Relaxed structures: I-4 ZnGa2S4(100) on I-42m Cu2ZnGeS4(001)

1 cell of ZnGa2S4(100) on 2 of Cu2ZnGeS4(001), with [010] along [100]; the film is strained by +1.8% and −0.3% in the plane and −0.7% along its normal. The learned potential PET-MAD placed the film on the substrate, for up to three pairs of terminations. DFT then relaxed up to 6 Å on each side of the interface, with the rest of the substrate held and the rest of the film rigid, and the same atoms of each slab alone.

The strained slab of I-4 ZnGa2S4(100) alone (14 Ga, 28 S and 7 Zn atoms), relaxed in r2SCAN+rVV10:
49
Lattice="5.2623 0 0 0 10.5246 0 0 0 32" pbc="T T F"
S 3.955 9.284 6.639
S 1.422 6.524 6.761
Ga 2.729 7.976 7.877
Zn 5.027 10.115 8.357
Ga 0.382 5.712 8.466
S 3.958 1.379 9.407
S 1.373 3.887 9.359
S 3.957 6.675 9.482
S 1.441 9.124 9.5
Ga 2.672 0.026 10.754
Ga 0.05 2.626 10.755
Zn 2.717 5.215 10.785
S 1.33 6.626 12.049
S 4.018 9.18 12.015
S 1.431 1.395 12.089
S 4.002 3.872 12.148
Zn 0.066 0.007 13.379
Ga 0.066 5.274 13.377
Ga 2.697 7.903 13.378
S 1.394 3.903 14.632
S 3.957 1.381 14.672
S 4.068 6.64 14.705
S 1.368 9.165 14.747
Ga 2.697 0.012 15.998
Ga 0.065 2.64 16
Zn 2.697 5.27 16
S 1.437 1.377 17.326
S 1.326 6.643 17.293
S 4.025 9.165 17.253
S 3.999 3.903 17.368
Zn 0.066 0.007 18.621
Ga 0.066 5.274 18.619
Ga 2.697 7.903 18.621
S 3.964 1.39 19.915
S 1.39 3.877 19.855
S 4.063 6.624 19.95
S 1.374 9.18 19.987
Ga 2.723 0.022 21.246
Ga 0.084 2.623 21.247
Zn 2.68 5.216 21.214
S 1.437 6.673 22.516
S 3.955 9.125 22.507
S 1.443 1.378 22.595
S 4.017 3.885 22.64
Ga 5.008 5.702 23.535
Zn 0.376 10.126 23.642
Ga 2.664 7.971 24.11
S 3.974 6.52 25.242
S 1.432 9.272 25.354
